Relaxed structures from a DFT study of interstitial H in amorphous In-Ga-Zn oxide (In:Ga:Zn = 4:1:1)

They can include metastable forms and reference structures, such as a clean host or a free molecule. Learned potentials proposed many of the starting structures, and made any amorphous part.

A periodic cell (Ga12HIn48O102Zn12, charge +1), relaxed in HSE06:
175
Lattice="13.1759 0 0 0 13.1759 0 0 0 13.1759" pbc="T T T"
O 1.43 6.689 0.218
In 10.715 12.554 0.188
O 0.842 9.513 0.253
O 3.993 11.32 0.326
O 2.649 1.498 0.355
O 6.227 8.817 0.504
O 9.097 5.795 0.629
In 7.52 7.153 0.573
O 5.122 0.696 0.79
O 11.808 1.192 0.774
O 12.051 4.84 0.936
O 11.839 11.006 0.944
O 1.256 12.495 0.934
O 8.931 8.812 0.963
O 12.08 7.42 1.085
In 10.918 9.12 1.117
O 6.563 11.442 1.113
O 7.985 1.272 1.165
H 1.32 6.713 1.19
O 0.914 3.068 1.251
Ga 0.458 10.928 1.401
O 9.212 11.861 1.388
O 4.341 3.353 1.569
In 3.263 12.872 1.565
O 3.794 6.389 1.731
O 3.278 9.215 1.683
In 5.151 10.049 1.936
In 6.072 2.17 1.955
Ga 2.594 2.656 1.96
In 12.211 3.029 2.184
Zn 7.431 12.731 2.203
Ga 12.323 6.108 2.422
Zn 9.059 2.09 2.554
In 8.882 5.155 2.601
O 7.22 6.476 2.636
O 10.256 3.53 2.816
O 7.48 3.432 2.85
O 0.911 6.728 2.913
In 4.337 4.973 3.044
In 2.697 7.784 2.956
O 2.991 1.182 3.11
O 10.942 9.623 3.23
O 0.898 10.642 3.177
O 4.102 11.663 3.201
O 10.634 6.371 3.338
In 9.806 11.377 3.306
O 2.519 3.849 3.484
O 6.345 0.741 3.571
O 9.49 0.606 3.719
O 12.661 4.653 3.689
O 12.426 1.809 3.84
O 5.713 8.967 3.778
Ga 7.011 7.617 4.025
O 7.876 11.549 3.966
Zn 2.598 10.815 4.198
O 11.428 12.038 4.416
Ga 11.165 0.664 4.516
In 1.36 5.385 4.487
O 3.495 6.405 4.495
In 10.284 8.058 4.489
O 8.374 8.786 4.46
Zn 10.807 4.581 4.566
In 12.602 10.332 4.572
O 5.239 4.194 4.691
In 4.689 13.019 4.718
In 2.546 2.242 4.901
In 7.181 3.548 4.914
O 8.841 4.894 4.878
O 2.591 8.947 4.855
In 7.893 0.2 5.155
O 12.245 8.339 5.266
In 6.901 10.231 5.275
Zn 4.318 8.057 5.401
O 1.069 1.064 5.814
In 12.843 2.644 5.769
O 6.724 6.922 5.758
O 4.213 1.549 5.869
O 1.421 3.782 5.93
O 3.139 11.812 5.891
O 6.22 12.247 5.995
O 11.096 1.594 6.118
O 7.793 2.015 6.086
O 11.747 4.459 6.332
O 1.062 6.482 6.313
O 5.258 9.495 6.412
O 0.406 10.64 6.419
In 4.884 5.145 6.516
O 10.018 7.194 6.517
In 1.44 8.633 6.583
O 9.2 12.665 6.619
In 8.373 5.761 6.752
In 12.196 6.875 6.757
O 6.763 4.387 6.977
In 1.586 12.72 7.033
O 7.896 9.659 7.247
O 10.409 10.033 7.23
O 4.478 6.987 7.31
Zn 3.939 10.618 7.33
Zn 1.691 4.838 7.568
In 6.317 8.118 7.62
Ga 4.07 1.976 7.683
Ga 9.392 8.538 7.688
O 3.762 3.831 7.759
Zn 12.207 10.119 7.802
Ga 9.034 11.268 7.779
In 10.446 0.761 7.859
Zn 6.091 12.726 7.887
In 7.546 2.742 8.036
O 9.281 4.327 8.067
Ga 11.125 4.379 8.072
O 13.155 8.38 8.146
O 2.723 9.175 8.214
O 2.821 0.856 8.391
O 5.792 1.47 8.356
O 8.006 7.085 8.43
O 12.453 0.831 8.562
O 11.893 5.965 8.57
O 4.638 11.709 8.783
O 1.25 11.834 8.853
O 7.578 11.837 8.963
O 8.98 1.55 9.125
O 2.067 6.19 9.094
O 10.284 12.091 9.061
O 1.306 3.699 9.162
In 3.709 7.508 9.276
O 11.343 3.23 9.465
O 9.858 8.484 9.506
O 5.525 8.727 9.496
In 1.303 9.87 9.71
Zn 6.059 10.693 9.672
In 0.163 6.737 9.789
In 0.069 2.299 9.869
O 12.37 10.507 9.882
In 3.09 4.378 9.995
In 12.529 12.552 10.015
In 2.944 12.673 10.028
O 7.298 3.535 10.058
In 9.392 3.667 10.238
O 4.621 5.813 10.176
Ga 8.775 7.124 10.193
Zn 5.849 1.517 10.304
In 8.889 12.872 10.425
O 4.585 3.066 10.757
In 10.664 9.822 10.821
O 9.655 5.68 10.898
O 0.882 0.502 10.993
O 0.88 8.267 10.964
O 2.58 10.844 11.007
O 4.468 0.373 11.22
In 6.037 4.63 11.261
O 10.975 0.199 11.449
O 7.286 0.567 11.505
O 7.817 7.848 11.556
In 5.809 8.407 11.617
O 6.391 10.618 11.575
O 12.671 6.057 11.687
O 3.731 8.115 11.765
O 9.408 11.154 11.821
O 12.947 2.828 11.905
O 9.413 2.742 12.113
O 2.626 4.59 12.107
O 11.328 8.472 12.207
Zn 11.175 2.083 12.273
In 5.57 12.317 12.543
Ga 7.835 1.974 12.634
In 4.313 2.208 12.618
O 5.835 6.18 12.627
Ga 0.056 7.94 12.65
In 10.81 6.109 12.702
O 6.361 3.053 12.832
In 0.623 4.589 12.826
In 2.802 9.765 12.776
In 3.647 6.293 12.868
In 0.66 1.095 13.052
In 7.932 10.311 13.172

A periodic cell (Ga12HIn48O102Zn12, charge -1), relaxed in r2SCAN:
175
Lattice="13.1759 0 0 0 13.1759 0 0 0 13.1759" pbc="T T T"
In 7.976 10.357 0.033
O 1.582 6.629 0.107
In 10.708 12.532 0.217
O 4.058 11.356 0.288
O 2.643 1.462 0.381
O 6.315 8.883 0.518
O 0.948 9.286 0.47
O 9.147 5.779 0.608
In 7.621 7.201 0.572
O 5.122 0.772 0.747
O 11.934 10.933 0.689
O 11.823 1.151 0.768
O 1.304 12.417 0.841
O 12.08 4.757 0.907
O 12.149 7.309 1.022
O 9.003 8.848 1.021
In 11.025 9.05 1.022
O 8.044 1.234 1.146
O 6.601 11.527 1.121
O 0.931 3.03 1.28
Ga 0.473 10.895 1.376
O 4.313 3.384 1.541
O 9.265 11.758 1.465
In 3.294 12.886 1.536
O 3.815 6.39 1.633
O 3.328 9.257 1.618
In 2.137 7.681 1.931
In 5.19 10.094 1.917
In 6.054 2.2 1.954
Ga 2.605 2.657 1.996
In 12.217 2.942 2.18
Zn 7.53 12.769 2.236
Ga 12.358 5.99 2.396
Zn 9.062 2.117 2.534
In 8.89 5.151 2.581
O 7.303 6.563 2.633
O 7.498 3.454 2.792
O 10.277 3.528 2.788
In 4.339 5.053 3.037
O 3.034 1.185 3.149
O 0.761 6.772 3.081
O 11.143 9.506 3.119
O 0.881 10.738 3.163
O 4.111 11.647 3.166
O 10.695 6.308 3.3
In 9.613 10.932 3.367
O 2.517 3.897 3.486
O 6.314 0.776 3.564
O 9.373 0.654 3.714
O 12.714 4.521 3.707
O 12.372 1.642 3.778
O 5.789 9.012 3.754
Ga 7.183 7.748 3.993
O 7.756 11.568 3.963
Zn 2.619 10.75 4.137
O 8.584 8.988 4.269
In 10.434 8.003 4.449
O 11.207 11.9 4.395
Ga 11.055 0.553 4.471
Zn 10.794 4.551 4.54
O 5.203 4.026 4.571
In 1.442 5.455 4.551
In 12.615 10.369 4.582
In 4.632 13.057 4.682
O 8.832 4.895 4.818
O 3.681 6.261 4.762
O 2.525 8.976 4.846
In 2.568 2.316 4.947
In 7.168 3.545 4.881
Zn 4.262 8.157 4.999
In 7.844 0.221 5.153
In 6.799 10.291 5.33
O 12.309 8.387 5.378
In 12.785 2.68 5.648
O 6.925 7.074 5.703
O 1.057 1.105 5.778
O 3.125 11.814 5.846
O 4.234 1.568 5.877
O 11.08 1.549 6.047
O 1.394 3.813 5.97
O 6.155 12.273 6.013
O 7.768 2.028 6.094
O 11.636 4.494 6.292
O 1.096 6.54 6.307
O 5.149 9.421 6.345
In 4.754 5.16 6.382
O 10.01 7.24 6.404
In 1.413 8.632 6.544
O 0.365 10.708 6.461
O 9.153 12.695 6.624
In 8.405 5.739 6.73
In 12.196 6.784 6.819
O 6.703 4.455 6.87
In 1.56 12.726 6.985
O 7.852 9.684 7.192
O 10.374 10.052 7.193
Zn 3.894 10.594 7.294
O 4.645 6.831 7.581
In 6.291 8.088 7.57
Ga 9.363 8.539 7.627
Ga 4.089 1.967 7.691
Zn 1.449 4.8 7.687
In 10.401 0.843 7.831
O 3.886 3.804 7.793
Zn 12.163 10.092 7.793
Ga 9.03 11.289 7.774
Zn 6.06 12.717 7.904
In 7.481 2.811 8.013
O 9.216 4.175 7.976
Ga 11.099 4.592 8.128
O 13.077 8.328 8.184
O 2.692 9.163 8.224
O 2.854 0.798 8.329
O 5.812 1.448 8.369
O 12.851 5.417 8.36
H 10.652 6.163 8.392
O 8.048 7.105 8.398
O 12.407 0.899 8.556
O 4.618 11.664 8.767
O 1.213 11.87 8.838
O 7.581 11.839 8.969
O 10.3 12.121 9.037
O 8.944 1.556 9.161
O 1.548 3.438 9.164
O 2.199 6.135 9.197
In 3.755 7.529 9.362
O 11.336 3.333 9.467
O 9.877 8.524 9.454
O 5.59 8.748 9.508
In 1.276 9.899 9.67
Zn 6.061 10.693 9.666
In 0.278 6.749 9.785
In 0.032 2.365 9.868
In 3.223 4.316 9.938
O 12.354 10.508 9.863
O 7.319 3.615 10.038
In 12.488 12.575 9.971
In 2.896 12.716 10.027
In 9.395 3.628 10.199
Ga 8.827 7.14 10.155
Zn 5.841 1.48 10.312
In 8.906 12.894 10.426
O 4.566 5.847 10.538
O 4.739 3.067 10.743
In 10.671 9.808 10.835
O 9.667 5.672 10.875
O 0.873 0.497 10.969
O 0.926 8.31 10.978
O 2.494 10.894 11.019
O 4.43 0.394 11.207
In 6.166 4.654 11.358
O 10.945 0.229 11.456
O 7.276 0.59 11.514
O 7.926 7.92 11.547
In 5.891 8.454 11.63
O 6.437 10.667 11.569
O 12.737 6.007 11.652
O 3.8 8.183 11.74
O 9.438 11.176 11.84
O 12.949 2.832 11.93
O 9.424 2.773 12.128
O 11.358 8.38 12.143
O 2.754 4.308 12.176
Zn 11.178 2.095 12.286
In 5.623 12.397 12.525
In 4.229 2.364 12.624
Ga 0.151 7.776 12.626
Ga 7.851 1.991 12.651
In 10.857 6.037 12.658
In 3.722 6.21 12.695
O 5.979 6.237 12.7
In 2.844 9.822 12.731
O 6.412 3.105 12.905
In 0.734 4.571 12.871
In 0.672 1.065 13.023

A periodic cell (Ga12HIn48O102Zn12, charge -1), relaxed in HSE06:
175
Lattice="13.1759 0 0 0 13.1759 0 0 0 13.1759" pbc="T T T"
In 7.97 10.355 0.018
O 1.585 6.647 0.094
In 10.725 12.524 0.231
O 4.047 11.353 0.302
O 2.644 1.466 0.376
O 0.967 9.313 0.442
O 6.322 8.873 0.506
O 9.17 5.801 0.604
In 7.624 7.194 0.55
O 11.937 10.93 0.705
O 5.12 0.762 0.753
O 11.83 1.148 0.776
O 12.1 4.78 0.903
O 1.298 12.435 0.864
O 12.158 7.332 1.019
O 9.012 8.85 0.964
In 11.022 9.055 1.019
O 6.602 11.508 1.116
O 8.026 1.246 1.155
O 0.93 3.03 1.279
Ga 0.483 10.897 1.374
O 9.273 11.769 1.464
In 3.286 12.887 1.541
O 4.316 3.358 1.563
O 3.803 6.34 1.629
O 3.35 9.22 1.599
In 2.157 7.654 1.907
In 5.189 10.081 1.91
In 6.062 2.193 1.96
Ga 2.6 2.648 1.997
In 12.23 2.967 2.193
Zn 7.519 12.761 2.234
Ga 12.366 6.014 2.39
Zn 9.059 2.125 2.545
In 8.906 5.16 2.569
O 7.351 6.587 2.62
O 7.501 3.46 2.795
O 10.282 3.541 2.761
O 2.996 1.176 3.145
In 4.307 5.031 3.055
O 0.789 6.769 3.069
O 11.128 9.515 3.112
O 0.877 10.724 3.163
O 4.103 11.652 3.165
O 10.7 6.326 3.296
In 9.622 10.949 3.361
O 2.506 3.879 3.5
O 6.307 0.766 3.56
O 9.377 0.676 3.737
O 12.712 4.554 3.689
O 5.804 9.021 3.748
O 12.351 1.685 3.807
Ga 7.197 7.76 3.983
O 7.778 11.576 3.976
Zn 2.614 10.75 4.147
O 8.592 9 4.26
In 10.43 8.013 4.439
O 11.215 11.905 4.381
Ga 11.058 0.555 4.481
Zn 10.81 4.566 4.531
O 5.23 4.054 4.574
In 1.417 5.445 4.553
In 12.611 10.371 4.575
In 4.638 13.048 4.682
O 8.844 4.901 4.814
O 3.671 6.242 4.775
In 2.531 2.29 4.941
In 7.184 3.567 4.879
O 2.547 8.99 4.895
Zn 4.267 8.14 5.016
In 7.845 0.23 5.156
In 6.813 10.293 5.324
O 12.284 8.408 5.376
In 12.774 2.652 5.696
O 6.95 7.089 5.694
O 1.047 1.089 5.805
O 4.199 1.557 5.862
O 3.134 11.816 5.852
O 1.374 3.798 5.965
O 6.158 12.273 6
O 11.102 1.492 6.084
O 7.74 2.038 6.085
O 11.634 4.444 6.295
O 1.054 6.551 6.283
O 5.177 9.417 6.342
In 4.758 5.143 6.388
O 10.009 7.256 6.394
O 0.367 10.705 6.447
In 1.403 8.631 6.551
O 9.127 12.7 6.639
In 8.412 5.749 6.721
In 12.18 6.816 6.837
O 6.715 4.466 6.866
In 1.591 12.717 6.991
O 7.856 9.689 7.185
O 10.369 10.062 7.226
Zn 3.904 10.571 7.287
O 4.668 6.826 7.561
In 6.306 8.085 7.561
Ga 9.363 8.544 7.63
Ga 4.097 1.962 7.677
Zn 1.424 4.786 7.689
O 3.884 3.794 7.79
Zn 12.169 10.107 7.787
Ga 9.02 11.292 7.783
In 10.388 0.824 7.854
Zn 6.067 12.713 7.9
In 7.49 2.822 8.008
O 9.211 4.194 7.98
Ga 11.097 4.591 8.118
O 13.076 8.336 8.179
O 2.684 9.147 8.23
O 2.876 0.787 8.332
H 10.654 6.183 8.345
O 5.818 1.454 8.363
O 12.841 5.441 8.356
O 8.059 7.114 8.386
O 12.372 0.918 8.617
O 4.625 11.653 8.757
O 1.222 11.874 8.838
O 7.578 11.832 8.978
O 10.285 12.133 9.046
O 8.939 1.564 9.159
O 1.532 3.438 9.181
O 2.203 6.13 9.186
In 3.77 7.504 9.333
O 11.329 3.367 9.482
O 9.868 8.53 9.464
O 5.586 8.728 9.5
In 1.285 9.907 9.673
Zn 6.058 10.682 9.668
In 0.294 6.747 9.783
In 0.012 2.383 9.892
In 3.209 4.308 9.947
O 12.358 10.531 9.87
O 7.317 3.64 10.031
In 12.495 12.586 9.995
In 2.913 12.702 10.018
Ga 8.83 7.136 10.148
In 9.388 3.642 10.201
Zn 5.83 1.474 10.309
In 8.901 12.888 10.434
O 4.555 5.832 10.528
O 4.716 3.056 10.763
In 10.683 9.806 10.831
O 9.687 5.682 10.87
O 0.858 0.499 10.989
O 0.916 8.316 10.957
O 2.505 10.891 11.015
O 4.437 0.37 11.206
In 6.144 4.639 11.354
O 10.932 0.206 11.482
O 7.281 0.581 11.515
O 7.892 7.88 11.528
O 12.746 6.019 11.648
In 5.885 8.447 11.625
O 6.417 10.661 11.576
O 3.81 8.175 11.749
O 9.43 11.152 11.826
O 12.941 2.836 11.941
O 9.412 2.759 12.113
O 11.376 8.396 12.142
O 2.736 4.334 12.171
Zn 11.167 2.081 12.302
In 5.609 12.384 12.536
In 4.243 2.342 12.64
Ga 0.158 7.796 12.617
Ga 7.845 1.981 12.651
In 10.874 6.051 12.652
In 3.726 6.207 12.691
O 5.972 6.21 12.696
In 2.86 9.815 12.724
O 6.401 3.088 12.892
In 0.731 4.581 12.869
In 0.672 1.073 13.031

A periodic cell (Ga12HIn48O102Zn12, charge -1), relaxed in r2SCAN:
175
Lattice="13.1759 0 0 0 13.1759 0 0 0 13.1759" pbc="T T T"
In 7.933 10.304 0.063
O 0.912 9.23 0.295
In 10.502 12.613 0.305
O 2.717 1.467 0.439
O 4.087 11.4 0.423
O 8.965 5.712 0.624
In 7.518 7.21 0.6
O 6.234 8.867 0.599
O 11.79 10.945 0.639
O 11.835 1.109 0.707
O 1.345 12.384 0.744
O 5.25 0.829 0.91
O 8.672 0.937 0.907
O 11.987 4.655 0.878
O 12.086 7.21 0.972
In 10.995 8.992 0.969
O 8.952 8.78 1.085
Ga 0.357 10.9 1.118
O 0.835 2.92 1.194
O 6.607 11.543 1.234
O 4.313 3.497 1.531
O 3.748 6.496 1.529
O 9.213 11.547 1.532
In 3.289 12.943 1.618
In 1.99 7.674 1.679
Ga 2.542 2.778 1.906
O 3.206 9.34 1.864
In 5.198 10.105 1.976
In 12.066 2.804 2.08
Zn 7.69 12.726 2.308
Ga 12.356 5.929 2.36
Zn 8.932 2.048 2.486
In 5.541 2.103 2.556
In 8.666 5.043 2.552
O 7.077 6.479 2.645
O 7.346 3.217 2.819
O 10.143 3.495 2.754
O 0.774 10.632 2.886
In 4.254 5.176 2.957
O 0.765 6.78 3.035
O 3.317 1.416 3.126
O 11.108 9.253 3.078
O 2.354 4.05 3.313
H 0.688 4.256 3.337
In 9.444 10.544 3.324
O 3.954 11.677 3.288
O 10.739 6.152 3.361
O 12.884 4.357 3.454
Zn 2.567 10.29 3.496
O 9.191 0.634 3.739
O 12.202 1.557 3.738
O 6.199 0.574 3.783
O 5.792 9.05 3.825
Ga 7.1 7.661 4.043
O 7.751 11.458 4.095
O 10.989 11.754 4.173
O 8.587 8.78 4.295
In 12.532 10.399 4.296
Ga 10.924 0.386 4.374
O 5.014 3.834 4.427
Zn 10.528 4.45 4.47
O 3.873 6.468 4.648
In 10.499 7.816 4.591
O 8.596 4.926 4.743
In 2.901 2.667 4.89
In 7.044 3.494 4.924
In 1.722 6.224 4.861
O 2.444 9.007 4.936
In 4.478 12.858 4.964
Zn 4.29 8.326 5.079
In 7.762 0.146 5.244
O 12.185 8.687 5.517
In 6.827 10.22 5.465
O 1.361 1.423 5.687
In 12.735 2.452 5.695
O 6.812 7.079 5.776
O 2.54 4.479 5.95
O 4.252 1.509 6.018
O 11.518 4.123 5.955
O 11.251 1.024 6.073
O 7.793 2.022 6.12
O 0.182 11.305 6.095
O 6.096 12.185 6.196
O 3.049 11.801 6.327
In 4.575 5.102 6.422
O 9.855 7.164 6.476
O 5.127 9.453 6.479
In 1.771 9.99 6.618
In 8.305 5.749 6.744
O 6.568 4.399 6.848
In 0.052 7.197 6.807
O 8.964 12.645 6.793
Zn 12.053 10.168 7.115
In 1.441 13.082 7.105
O 10.231 10.036 7.159
O 7.78 9.629 7.326
O 0.115 3.342 7.605
O 4.598 6.778 7.586
Zn 4.216 10.725 7.649
Zn 1.709 4.429 7.71
In 6.235 8.046 7.713
Ga 9.347 8.468 7.664
Ga 4.123 1.909 7.818
Ga 11.408 4.405 7.769
In 10.407 0.655 7.862
O 9.393 4.292 7.874
O 0.239 9.05 7.892
Ga 8.96 11.198 7.903
In 7.585 2.828 8.03
Zn 6.234 12.78 8.044
O 3.781 3.708 8.131
O 12.032 6.135 8.162
O 1.701 6.408 8.265
O 2.856 9.4 8.371
O 5.867 1.494 8.467
O 7.981 7.064 8.514
O 12.397 0.848 8.643
O 2.717 1.01 8.558
O 1.177 11.843 8.764
O 4.726 11.905 9.043
O 9.034 1.58 9.146
In 3.381 7.501 9.097
O 7.598 11.808 9.129
O 10.317 11.965 9.122
O 11.461 3.665 9.497
O 9.799 8.613 9.499
O 5.487 8.8 9.564
In 0.057 2.504 9.656
In 1.127 9.835 9.73
In 0.198 6.134 9.764
Zn 6.09 10.694 9.812
O 7.449 3.856 9.897
O 1.276 4.219 9.876
In 9.522 3.827 10.105
In 12.564 12.584 10.096
In 2.858 12.726 10.131
In 3.303 4.156 10.184
Ga 8.744 7.269 10.255
Zn 5.845 1.422 10.398
O 3.947 6.081 10.49
In 8.955 12.909 10.498
O 12.54 10.629 10.598
O 0.861 7.958 10.686
In 10.673 9.906 10.848
O 1.012 0.52 10.95
O 4.962 3.151 10.899
O 9.562 5.794 10.96
O 2.436 10.876 11.013
O 4.415 0.469 11.366
O 10.887 0.22 11.476
O 7.299 0.623 11.545
In 6.473 4.582 11.506
O 7.832 8.05 11.641
O 12.575 5.869 11.658
In 5.752 8.468 11.657
O 6.353 10.687 11.712
O 12.952 2.736 11.812
O 9.355 11.186 11.895
O 9.478 2.884 12.02
O 3.745 8.288 12.087
O 11.328 8.355 12.103
Zn 11.179 2.07 12.195
O 2.823 4.166 12.349
Ga 0.044 7.69 12.389
O 5.903 6.24 12.528
In 3.616 6.212 12.623
In 5.67 12.462 12.65
Ga 8.015 1.973 12.709
In 10.754 5.948 12.745
In 4.414 2.392 12.786
In 0.661 4.459 12.775
In 2.829 9.981 12.792
In 0.724 1.077 12.975
O 6.627 3.11 12.986
O 1.455 6.53 13.139

A periodic cell (Ga12HIn48O102Zn12, charge -1), relaxed in HSE06:
175
Lattice="13.1759 0 0 0 13.1759 0 0 0 13.1759" pbc="T T T"
In 7.929 10.285 0.065
O 0.936 9.244 0.272
O 2.724 1.436 0.435
O 4.06 11.383 0.412
In 10.514 12.595 0.369
O 9.005 5.7 0.628
In 7.545 7.178 0.557
O 6.259 8.83 0.58
O 11.801 10.933 0.669
O 11.825 1.104 0.765
O 1.33 12.395 0.829
O 5.256 0.805 0.916
O 12.025 4.655 0.868
O 8.621 0.941 0.969
O 12.084 7.213 0.984
O 8.973 8.751 0.999
In 10.999 8.985 0.975
Ga 0.373 10.883 1.135
O 0.832 2.88 1.164
O 6.586 11.496 1.221
O 4.304 3.466 1.513
O 3.727 6.458 1.522
O 9.187 11.551 1.54
In 2 7.668 1.644
In 3.296 12.925 1.627
Ga 2.539 2.733 1.889
O 3.222 9.312 1.863
In 5.193 10.055 1.933
In 12.102 2.814 2.117
Zn 7.603 12.726 2.301
Ga 12.383 5.939 2.355
Zn 8.958 2.049 2.536
In 5.556 2.118 2.539
In 8.728 5.06 2.566
O 7.185 6.522 2.626
O 7.365 3.231 2.81
O 10.177 3.507 2.766
In 4.176 5.127 2.943
O 0.781 10.541 2.887
O 0.81 6.784 3.025
O 3.338 1.391 3.122
O 11.086 9.282 3.076
O 2.333 3.983 3.291
O 3.955 11.677 3.288
H 0.693 4.275 3.371
O 12.89 4.393 3.447
O 10.774 6.162 3.391
In 9.478 10.618 3.35
Zn 2.588 10.27 3.488
O 6.236 0.577 3.739
O 9.256 0.695 3.839
O 12.202 1.645 3.839
O 5.819 9.084 3.798
Ga 7.135 7.714 3.997
O 7.78 11.497 4.11
O 11.047 11.792 4.151
O 8.606 8.837 4.287
In 12.54 10.392 4.29
Ga 10.975 0.414 4.45
O 5.026 3.813 4.367
Zn 10.609 4.443 4.493
O 3.896 6.467 4.615
In 10.487 7.84 4.577
O 8.634 4.914 4.746
In 2.892 2.646 4.877
In 7.052 3.52 4.894
In 1.757 6.336 4.871
O 2.487 8.967 4.93
In 4.499 12.868 4.935
Zn 4.353 8.324 5.057
In 7.774 0.183 5.248
O 12.162 8.692 5.505
In 6.847 10.252 5.457
O 1.389 1.362 5.657
O 6.799 7.137 5.726
In 12.771 2.404 5.84
O 2.584 4.502 5.886
O 4.236 1.501 6.015
O 11.529 4.074 6.045
O 7.732 2.056 6.125
O 0.225 11.265 6.06
O 11.351 0.923 6.182
O 6.103 12.214 6.171
O 3.082 11.757 6.297
In 4.569 5.131 6.375
O 9.83 7.189 6.458
O 5.163 9.471 6.463
In 1.791 9.956 6.583
In 8.233 5.818 6.678
O 6.528 4.436 6.796
In 0.048 7.217 6.785
O 8.944 12.683 6.811
Zn 12.074 10.193 7.106
In 1.562 13.054 7.08
O 10.251 10.061 7.224
O 7.797 9.656 7.309
O 0.342 3.215 7.637
O 4.61 6.796 7.552
Zn 1.775 4.444 7.663
In 6.233 8.083 7.711
Ga 9.351 8.489 7.669
Zn 4.217 10.709 7.65
Ga 4.123 1.921 7.818
Ga 11.164 4.593 7.754
In 10.359 0.687 7.92
O 9.275 4.398 7.853
O 0.26 9.05 7.86
Ga 8.954 11.229 7.911
In 7.534 2.881 8.02
Zn 6.223 12.788 8.036
O 3.744 3.71 8.149
O 12.018 6.205 8.139
O 1.697 6.378 8.26
O 2.851 9.379 8.345
O 5.861 1.512 8.47
O 7.963 7.093 8.482
O 2.775 0.952 8.558
O 1.145 11.885 8.745
O 12.234 0.946 8.861
O 4.729 11.893 9.034
O 8.992 1.67 9.147
In 3.373 7.476 9.055
O 7.582 11.819 9.134
O 10.266 12.018 9.135
O 11.387 3.782 9.403
O 9.802 8.572 9.508
In 13.133 2.635 9.638
O 5.484 8.801 9.559
In 0.182 6.157 9.747
In 1.112 9.846 9.692
Zn 6.086 10.699 9.824
O 7.416 3.906 9.885
O 1.214 4.28 10.026
In 9.476 3.779 10.137
In 12.584 12.606 10.143
In 3.253 4.161 10.199
Ga 8.739 7.218 10.226
In 2.854 12.714 10.151
Zn 5.838 1.405 10.403
O 3.911 6.083 10.476
O 12.498 10.63 10.498
In 8.939 12.857 10.547
O 0.843 7.973 10.653
In 10.673 9.866 10.85
O 4.908 3.13 10.895
O 9.58 5.765 10.951
O 2.445 10.838 10.968
O 1.042 0.397 11.058
O 4.426 0.438 11.372
In 6.412 4.551 11.498
O 10.829 0.167 11.567
O 7.302 0.598 11.559
O 12.567 5.882 11.646
O 7.796 7.963 11.602
In 5.755 8.446 11.643
O 6.345 10.668 11.723
O 12.91 2.695 11.792
O 9.337 11.11 11.878
O 9.456 2.843 12.032
O 3.77 8.274 12.12
O 11.368 8.367 12.116
Zn 11.156 2.02 12.243
O 2.814 4.17 12.362
Ga 0.052 7.692 12.367
O 5.882 6.199 12.527
In 3.61 6.201 12.618
Ga 7.996 1.941 12.738
In 0.653 4.439 12.717
In 10.774 5.937 12.744
In 5.652 12.432 12.656
In 4.409 2.354 12.784
In 2.832 9.966 12.751
O 6.597 3.072 12.95
In 0.716 1.055 13.007
O 1.45 6.541 13.114
